Relaxed structures from a DFT study of the Σ13 (320)[001] symmetric tilt grain boundary in bcc Nb

They can include metastable forms and reference structures, such as a clean host or a free molecule. Learned potentials proposed many of the starting structures, and made any amorphous part.

One form of the boundary (Nb54), relaxed in r2SCAN:
{"group": "P2_1", "cell": {"a": 3.303, "b": 25.057, "c": 11.911, "beta": 90.0}, "sites": [["Nb", "2a", 0.028, 0.2742, 0.4794], ["Nb", "2a", 0.0991, 0.6816, 0.7316], ["Nb", "2a", 0.1113, 0.3581, 0.2605], ["Nb", "2a", 0.1234, 0.5753, 0.5772], ["Nb", "2a", 0.1314, 0.4643, 0.4162], ["Nb", "2a", 0.1531, 0.3968, 0.6491], ["Nb", "2a", 0.1582, 0.6384, 0.343], ["Nb", "2a", 0.1635, 0.5023, 0.8091], ["Nb", "2a", 0.1676, 0.5357, 0.1805], ["Nb", "2a", 0.1827, 0.6144, 0.9581], ["Nb", "2a", 0.1861, 0.4235, 0.0322], ["Nb", "2a", 0.2258, 0.3144, 0.8792], ["Nb", "2a", 0.2306, 0.7217, 0.1166], ["Nb", "2a", 0.2819, 0.824, 0.9329], ["Nb", "2a", 0.2838, 0.224, 0.6826], ["Nb", "2a", 0.2847, 0.2145, 0.0722], ["Nb", "2a", 0.3081, 0.129, 0.8566], ["Nb", "2a", 0.311, 0.9084, 0.1518], ["Nb", "2a", 0.3124, 0.8112, 0.3196], ["Nb", "2a", 0.3221, 0.0188, 0.0058], ["Nb", "2a", 0.3507, 0.9454, 0.7801], ["Nb", "2a", 0.357, 0.0528, 0.6206], ["Nb", "2a", 0.3578, 0.9844, 0.3858], ["Nb", "2a", 0.3598, 0.0937, 0.2302], ["Nb", "2a", 0.398, 0.8713, 0.5477], ["Nb", "2a", 0.4229, 0.1704, 0.4592], ["Nb", "2a", 0.4958, 0.7702, 0.7187]]}

One form of the boundary (Nb56), relaxed in r2SCAN:
{"group": "P2_1", "cell": {"a": 3.303, "b": 25.972, "c": 11.911, "beta": 90.0}, "sites": [["Nb", "2a", 0.0177, 0.7742, 0.2128], ["Nb", "2a", 0.03, 0.1756, 0.9713], ["Nb", "2a", 0.0613, 0.878, 0.0548], ["Nb", "2a", 0.0622, 0.0933, 0.7533], ["Nb", "2a", 0.0637, 0.1875, 0.5853], ["Nb", "2a", 0.0777, 0.9867, 0.9021], ["Nb", "2a", 0.0885, 0.9536, 0.2793], ["Nb", "2a", 0.096, 0.854, 0.44], ["Nb", "2a", 0.0967, 0.0581, 0.1263], ["Nb", "2a", 0.1104, 0.0212, 0.5171], ["Nb", "2a", 0.1221, 0.9143, 0.6742], ["Nb", "2a", 0.1464, 0.8131, 0.8291], ["Nb", "2a", 0.1547, 0.1313, 0.3564], ["Nb", "2a", 0.2491, 0.2277, 0.1838], ["Nb", "2a", 0.2699, 0.7246, 0.6171], ["Nb", "2a", 0.3297, 0.3232, 0.3623], ["Nb", "2a", 0.3604, 0.6428, 0.8353], ["Nb", "2a", 0.3832, 0.5416, 0.6806], ["Nb", "2a", 0.3903, 0.4368, 0.5223], ["Nb", "2a", 0.3966, 0.6051, 0.4461], ["Nb", "2a", 0.3984, 0.398, 0.1345], ["Nb", "2a", 0.4079, 0.5035, 0.2862], ["Nb", "2a", 0.4234, 0.4699, 0.9105], ["Nb", "2a", 0.439, 0.5789, 0.0618], ["Nb", "2a", 0.4423, 0.364, 0.7593], ["Nb", "2a", 0.4632, 0.2715, 0.5874], ["Nb", "2a", 0.4713, 0.2813, 0.9748], ["Nb", "2a", 0.4748, 0.684, 0.216]]}

One form of the boundary (Nb56), relaxed in r2SCAN:
{"group": "P222_1", "cell": {"a": 3.303, "b": 11.911, "c": 26.009}, "sites": [["Nb", "2b", 0.2369, 0.5, 0.5], ["Nb", "2c", 0, 0.2186, 0.25], ["Nb", "4e", 0.1908, 0.0424, 0.3698], ["Nb", "4e", 0.2056, 0.2819, 0.4262], ["Nb", "4e", 0.2058, 0.125, 0.5325], ["Nb", "4e", 0.2355, 0.3561, 0.6076], ["Nb", "4e", 0.2357, 0.4312, 0.3041], ["Nb", "4e", 0.2386, 0.1921, 0.7063], ["Nb", "4e", 0.2506, 0.3835, 0.7978], ["Nb", "4e", 0.2659, 0.4646, 0.0967], ["Nb", "4e", 0.2761, 0.3199, 0.9847], ["Nb", "4e", 0.2807, 0.1636, 0.8817], ["Nb", "4e", 0.286, 0.0096, 0.209], ["Nb", "4e", 0.304, 0.083, 0.0504], ["Nb", "4e", 0.3415, 0.2431, 0.1595]]}

One form of the boundary (Nb56), relaxed in r2SCAN:
{"group": "P222_1", "cell": {"a": 3.303, "b": 11.911, "c": 26.009}, "sites": [["Nb", "2a", 0.2375, 0, 0.5], ["Nb", "2c", 0, 0.2811, 0.25], ["Nb", "4e", 0.1907, 0.4574, 0.3699], ["Nb", "4e", 0.2059, 0.3751, 0.5325], ["Nb", "4e", 0.2059, 0.218, 0.4263], ["Nb", "4e", 0.2359, 0.1441, 0.6076], ["Nb", "4e", 0.2361, 0.0684, 0.3041], ["Nb", "4e", 0.2387, 0.3082, 0.7063], ["Nb", "4e", 0.2504, 0.1168, 0.7978], ["Nb", "4e", 0.2653, 0.0352, 0.0967], ["Nb", "4e", 0.2756, 0.1801, 0.9847], ["Nb", "4e", 0.2806, 0.3366, 0.8817], ["Nb", "4e", 0.2861, 0.49, 0.209], ["Nb", "4e", 0.304, 0.417, 0.0504], ["Nb", "4e", 0.3415, 0.2566, 0.1594]]}

The cleaved cell (Nb56), relaxed in r2SCAN:
56
Lattice="3.3034 0 0 0 11.9107 0 0 0 38.9721" pbc="T T F"
Nb 2.954 9.31 7.11
Nb 1.306 7.138 7.461
Nb 2.967 4.886 7.917
Nb 1.327 2.665 8.251
Nb 2.978 0.454 8.605
Nb 1.309 9.959 9.08
Nb 2.954 7.637 9.647
Nb 1.313 5.32 10.137
Nb 2.983 3.032 10.53
Nb 1.335 0.792 10.898
Nb 2.972 10.454 11.355
Nb 1.305 8.15 11.884
Nb 2.955 5.777 12.381
Nb 1.317 3.449 12.852
Nb 2.987 1.188 13.263
Nb 1.349 10.887 13.678
Nb 2.993 8.642 14.097
Nb 1.297 6.24 14.552
Nb 2.894 3.89 15.169
Nb 1.283 1.627 15.596
Nb 3.048 11.293 16.08
Nb 1.425 9.076 16.422
Nb 2.994 6.706 16.661
Nb 1.054 4.342 17.544
Nb 2.801 2.056 17.809
Nb 1.513 11.63 18.596
Nb 1.57 7 18.817
Nb 3.226 9.39 18.752
Nb 0.819 2.209 20.036
Nb 2.354 4.565 20.154
Nb 0.231 6.964 20.996
Nb 1.739 9.332 21.082
Nb 0.07 11.582 21.317
Nb 2.088 1.976 22.253
Nb 0.464 4.264 22.561
Nb 1.984 6.601 23.142
Nb 0.22 8.96 23.437
Nb 1.863 11.152 23.814
Nb 0.307 1.5 24.415
Nb 2.002 3.857 24.886
Nb 0.328 6.194 25.368
Nb 1.943 8.482 25.795
Nb 0.271 10.698 26.186
Nb 1.938 1.053 26.638
Nb 0.303 3.418 27.095
Nb 1.968 5.769 27.621
Nb 0.311 8.046 28.133
Nb 1.947 10.273 28.528
Nb 0.289 0.634 28.907
Nb 1.944 2.946 29.347
Nb 0.306 5.272 29.883
Nb 1.964 7.681 30.412
Nb 0.303 9.899 30.8
Nb 1.943 0.225 31.131
Nb 0.292 2.48 31.554
Nb 1.95 4.659 31.862
